Relaxed structures: Fm-3m Au(111) on P6/mmm TiB2(0001)

1 cell of Au(111) on 1 of TiB2(0001), with [1-10] along [11-20]; the film is strained by +4.1% and +4.1% in the plane and −5.3% along its normal. The learned potential PET-MAD placed the film on the substrate, for up to three pairs of terminations. DFT then relaxed up to 6 Å on each side of the interface, with the rest of the substrate held and the rest of the film rigid, and the same atoms of each slab alone.

The interface (Au5B8Ti4), relaxed in r2SCAN+rVV10:
17
Lattice="3.0264 0 0 -1.5132 2.621 0 0 0 35.84" pbc="T T F"
B 1.51 0.871 6.757
B -0.001 1.745 6.756
Ti 1.512 2.619 8.252
B 1.513 0.873 9.89
B 0 1.746 9.89
Ti 0 0 11.491
B 1.513 0.874 13.101
B 0 1.747 13.101
Ti -1.512 2.62 14.71
B 1.516 0.872 16.336
B 0.003 1.746 16.312
Ti -1.509 2.619 17.868
Au -0.001 1.749 20.003
Au 1.506 0.879 22.312
Au 3.005 0.013 24.548
Au -0.022 1.758 26.793
Au 1.492 0.885 29.077

The strained slab of Fm-3m Au(111) alone (Au5), relaxed in r2SCAN+rVV10:
5
Lattice="3.0264 0 0 -1.5132 2.621 0 0 0 22.4" pbc="T T F"
Au -0.01 1.754 6.719
Au 1.513 0.873 8.968
Au -1.505 2.614 11.197
Au 0.008 1.738 13.442
Au 1.522 0.866 15.726
